Relaxed crystal structures

CuV6O15 (P1), relaxed in r2SCAN:
{"group": "P1", "cell": {"a": 7.188, "b": 7.772, "c": 10.067, "alpha": 106.11, "beta": 90.27, "gamma": 103.21}, "sites": [["Cu", "1a", -0.0209, -0.0138, 0.0008], ["Cu", "1a", 0.5296, 0.8815, 0.2803], ["V", "1a", 0.1218, 0.2779, 0.5308], ["V", "1a", 0.1421, 0.3856, 0.2263], ["V", "1a", 0.2374, 0.731, 0.5137], ["V", "1a", 0.3471, 0.1807, 0.753], ["V", "1a", 0.4301, 0.5186, 0.0368], ["V", "1a", 0.461, 0.6289, 0.7329], ["V", "1a", 0.6234, 0.2899, 0.5395], ["V", "1a", 0.6487, 0.3732, 0.2243], ["V", "1a", 0.7321, 0.7275, 0.5119], ["V", "1a", 0.8498, 0.1763, 0.7525], ["V", "1a", 0.9281, 0.5392, 0.04], ["V", "1a", 0.9593, 0.618, 0.7245], ["O", "1a", 0.069, 0.0821, 0.4231], ["O", "1a", 0.0684, 0.1647, 0.1685], ["O", "1a", 0.1065, 0.2173, 0.7102], ["O", "1a", 0.1609, 0.4331, 0.4105], ["O", "1a", 0.1653, 0.4765, 0.0601], ["O", "1a", 0.2002, 0.5853, 0.6846], ["O", "1a", 0.2684, 0.757, 0.3605], ["O", "1a", 0.2916, 0.9539, 0.6312], ["O", "1a", 0.3286, 0.1536, 0.9038], ["O", "1a", 0.3821, 0.3248, 0.5793], ["O", "1a", 0.4078, 0.4275, 0.2016], ["O", "1a", 0.4186, 0.4723, 0.8519], ["O", "1a", 0.4751, 0.6895, 0.555], ["O", "1a", 0.496, 0.7404, 0.0972], ["O", "1a", 0.5177, 0.8234, 0.8424], ["O", "1a", 0.5758, 0.0897, 0.4276], ["O", "1a", 0.6122, 0.1565, 0.1767], ["O", "1a", 0.609, 0.2194, 0.7162], ["O", "1a", 0.6582, 0.434, 0.4108], ["O", "1a", 0.6651, 0.4522, 0.0511], ["O", "1a", 0.6959, 0.5745, 0.6801], ["O", "1a", 0.7155, 0.7588, 0.3604], ["O", "1a", 0.791, 0.9531, 0.6321], ["O", "1a", 0.8589, 0.1425, 0.9039], ["O", "1a", 0.8865, 0.3316, 0.5824], ["O", "1a", 0.9141, 0.4623, 0.2142], ["O", "1a", 0.9223, 0.4766, 0.8541], ["O", "1a", 0.9744, 0.6881, 0.5463], ["O", "1a", 0.9642, 0.759, 0.0827], ["O", "1a", 1.0023, 0.8206, 0.8338]]}

V12CuGe3 (Pmmm), relaxed in PBEsol:
{"group": "Pmmm", "cell": {"a": 4.681, "b": 4.708, "c": 9.369}, "sites": [["V", "2m", 0, 0.2548, 0], ["V", "2n", 0, 0.2457, 0.5], ["V", "2s", 0.5, 0, 0.118], ["V", "2s", 0.5, 0, 0.3702], ["V", "4x", 0.247, 0.5, 0.2486], ["Cu", "1f", 0.5, 0.5, 0], ["Ge", "1h", 0.5, 0.5, 0.5], ["Ge", "2q", 0, 0, 0.2504]]}

Cu3VTeS3 (R3m), relaxed in r2SCAN:
{"group": "R3m", "cell": {"a": 7.944, "c": 9.149}, "sites": [["Cu", "9b", 0.1622, 0.8378, 0], ["V", "3a", 0, 0, 0.1691], ["Te", "3a", 0, 0, 0.448], ["S", "9b", 0.1829, 0.8171, 0.7537]]}

CsCu2VSe4 (Ama2), relaxed in r2SCAN:
{"group": "Ama2", "cell": {"a": 7.775, "b": 19.731, "c": 5.619}, "sites": [["Cs", "4b", 0.25, 0.1852, 0], ["Cu", "4a", 0, 0, 0.258], ["Cu", "4b", 0.25, 0.3991, 0.2449], ["V", "4b", 0.25, 0.3985, 0.7458], ["Se", "4b", 0.25, 0.3042, 0.5089], ["Se", "4b", 0.25, 0.4961, 0.5054], ["Se", "8c", 0.0064, 0.397, 0.9829]]}
